Relaxed surfaces of Fe2ReAl (Fm-3m)

Miller indices refer to the conventional cell with roughly a = 5.9 Å. A slab's termination, or an adsorbate's site, needn't be the most stable one. Unless it was free, the lattice is the bulk crystal's, which may come from another functional.

A (110) slab (6 Al, 12 Fe and 6 Re atoms), relaxed in r2SCAN:
24
Lattice="4.1971 0 0 0 5.8141 0 0 0 25.0127" pbc="T T F"
Al 2.099 0 7.186
Fe 0 1.492 7.198
Fe 0 4.322 7.198
Re 2.099 2.907 7.423
Re 0 0 9.315
Fe 2.099 1.44 9.36
Al 0 2.907 9.353
Fe 2.099 4.373 9.36
Fe 0 1.445 11.443
Fe 0 4.369 11.443
Al 2.099 0 11.47
Re 2.099 2.907 11.469
Re 0 0 13.544
Al 0 2.907 13.542
Fe 2.099 1.462 13.57
Fe 2.099 4.352 13.57
Al 2.099 0 15.66
Fe 0 1.467 15.652
Re 2.099 2.907 15.698
Fe 0 4.348 15.652
Re 0 0 17.59
Fe 2.099 1.416 17.815
Al 0 2.907 17.827
Fe 2.099 4.399 17.815

A (111) slab (8 Al, 16 Fe and 8 Re atoms), relaxed in r2SCAN with the first 12 atoms held:
32
Lattice="4.1971 0 0 0 7.1707 0 0 0 27.2814" pbc="T T F"
Fe 2.099 1.079 11.514
Fe 0 4.664 11.514
Re 0 2.258 12.365
Re 2.099 5.843 12.365
Fe 2.099 3.436 13.215
Fe 0 7.021 13.215
Al 2.099 1.029 14.066
Al 0 4.615 14.066
Fe 0 2.208 14.917
Fe 2.099 5.793 14.917
Re 2.099 3.386 15.768
Re 0 6.972 15.768
Al 0 2.32 7.458
Al 2.099 5.906 7.458
Fe 2.099 3.515 8.285
Fe 0 7.1 8.285
Re 2.099 1.112 8.859
Re 0 4.697 8.859
Fe 0 2.318 9.918
Fe 2.099 5.904 9.918
Al 2.099 3.484 10.691
Al 0 7.07 10.691
Fe 2.099 0.983 16.6
Fe 0 4.568 16.6
Al 0 2.183 17.442
Al 2.099 5.768 17.442
Fe 2.099 3.386 18.472
Fe 0 6.971 18.472
Re 2.099 1.032 19.066
Re 0 4.618 19.066
Fe 0 2.198 19.996
Fe 2.099 5.783 19.996

A (331) slab (16 Al, 32 Fe and 16 Re atoms, net moment 1 μB), relaxed in r2SCAN:
64
Lattice="4.1971 0 0 0 17.9402 0 0 0 25.4016" pbc="T T F"
Al 2.099 16.551 7.42
Fe 0 0.049 7.63
Fe 2.099 8.947 7.654
Re 2.099 1.355 8.131
Fe 0 2.773 8.22
Re 0 10.337 8.176
Fe 2.099 11.739 8.249
Al 0 13.217 8.52
Al 2.099 4.2 8.558
Fe 0 5.624 8.88
Fe 2.099 14.602 9.032
Re 0 15.945 9.16
Re 2.099 6.919 9.362
Fe 0 8.33 9.463
Fe 2.099 17.435 9.729
Al 0 0.898 10.006
Al 2.099 9.825 10.022
Fe 0 11.294 10.34
Fe 2.099 2.303 10.354
Re 0 3.717 10.638
Re 2.099 12.68 10.644
Fe 2.099 5.086 11.03
Fe 0 14.084 10.977
Al 0 6.507 11.327
Al 2.099 15.481 11.357
Fe 0 16.886 11.626
Fe 2.099 7.906 11.678
Re 0 9.328 11.975
Re 2.099 0.367 12.067
Fe 0 1.796 12.358
Fe 2.099 10.763 12.367
Al 2.099 3.184 12.715
Al 0 12.182 12.687
Fe 0 4.603 13.034
Fe 2.099 13.57 13.044
Re 0 14.999 13.335
Re 2.099 6.038 13.427
Fe 0 7.461 13.724
Fe 2.099 16.42 13.775
Al 0 17.825 14.044
Al 2.099 8.859 14.074
Fe 2.099 1.282 14.425
Fe 0 10.28 14.372
Re 0 2.686 14.758
Re 2.099 11.649 14.764
Fe 0 13.063 15.048
Fe 2.099 4.072 15.061
Al 0 5.541 15.38
Al 2.099 14.468 15.396
Fe 0 15.871 15.673
Fe 2.099 7.036 15.939
Re 0 8.447 16.04
Re 2.099 17.362 16.242
Fe 0 0.764 16.37
Fe 2.099 9.742 16.522
Al 0 11.166 16.843
Al 2.099 2.149 16.882
Fe 0 3.627 17.153
Re 2.099 5.029 17.225
Fe 2.099 12.593 17.181
Re 0 14.011 17.271
Fe 0 6.419 17.748
Fe 2.099 15.317 17.772
Al 0 16.755 17.982

A (211) slab (10 Al, 20 Fe and 10 Re atoms, net moment 0.1 μB), relaxed in r2SCAN:
40
Lattice="4.1971 0 0 0 10.2111 0 0 0 25.274" pbc="T T F"
Fe 0 2.35 7.343
Al 0 4.884 7.277
Fe 0 7.48 7.287
Re 0 9.99 7.478
Al 2.099 8.482 8.322
Fe 2.099 0.817 8.357
Re 2.099 3.358 8.411
Fe 2.099 5.927 8.361
Re 0 6.73 9.613
Al 0 1.62 9.676
Fe 0 4.191 9.701
Fe 0 9.301 9.716
Fe 2.099 2.509 10.806
Al 2.099 5.062 10.824
Fe 2.099 7.609 10.81
Re 2.099 10.137 10.838
Fe 0 5.851 12.047
Fe 0 0.742 12.06
Re 0 3.296 12.058
Al 0 8.388 12.077
Al 2.099 1.613 13.198
Fe 2.099 4.15 13.227
Re 2.099 6.705 13.216
Fe 2.099 9.26 13.214
Al 0 4.939 14.45
Re 0 10.075 14.436
Fe 0 2.393 14.464
Fe 0 7.493 14.468
Fe 2.099 0.7 15.558
Fe 2.099 5.811 15.573
Al 2.099 8.381 15.598
Re 2.099 3.271 15.661
Fe 0 4.075 16.913
Re 0 6.643 16.863
Fe 0 9.185 16.917
Al 0 1.519 16.952
Re 2.099 0.012 17.796
Fe 2.099 7.651 17.931
Fe 2.099 2.521 17.987
Al 2.099 5.118 17.997
